Relaxed surfaces of Zr2HfN4 (Pnma)

Miller indices refer to the conventional cell with roughly a = 9.8 Å, b = 3.3 Å, c = 10.8 Å. A slab's termination, or an adsorbate's site, needn't be the most stable one. Unless it was free, the lattice is the bulk crystal's, which may come from another functional.

A (001) slab (4 Hf, 16 N and 8 Zr atoms), relaxed in r2SCAN with the first 12 atoms held:
28
Lattice="3.1553 0 0 0 9.539 0 0 0 25.5281" pbc="T T F"
N 0.789 8.723 10.853
Zr 0.789 3.962 11.206
Hf 2.366 0.704 11.258
Zr 2.366 7.186 11.667
N 0.789 1.951 12.17
N 2.366 4.37 12.454
N 2.366 9.139 13.074
N 0.789 6.72 13.358
Zr 2.366 2.417 13.862
Hf 2.366 5.474 14.27
Zr 0.789 8.731 14.322
N 0.789 3.954 14.675
N 0.789 4.341 7.79
N 2.366 7.458 8.166
Zr 0.789 2.432 8.519
N 2.366 0.789 8.636
Zr 2.366 5.445 8.654
Hf 0.789 8.627 8.72
N 2.366 3.177 9.835
N 0.789 6.004 10.396
N 0.789 1.235 15.132
N 2.366 7.947 15.693
Hf 0.789 3.857 16.808
Zr 2.366 0.675 16.874
N 2.366 5.558 16.892
Zr 0.789 7.202 17.009
N 2.366 2.689 17.362
N 0.789 9.111 17.738
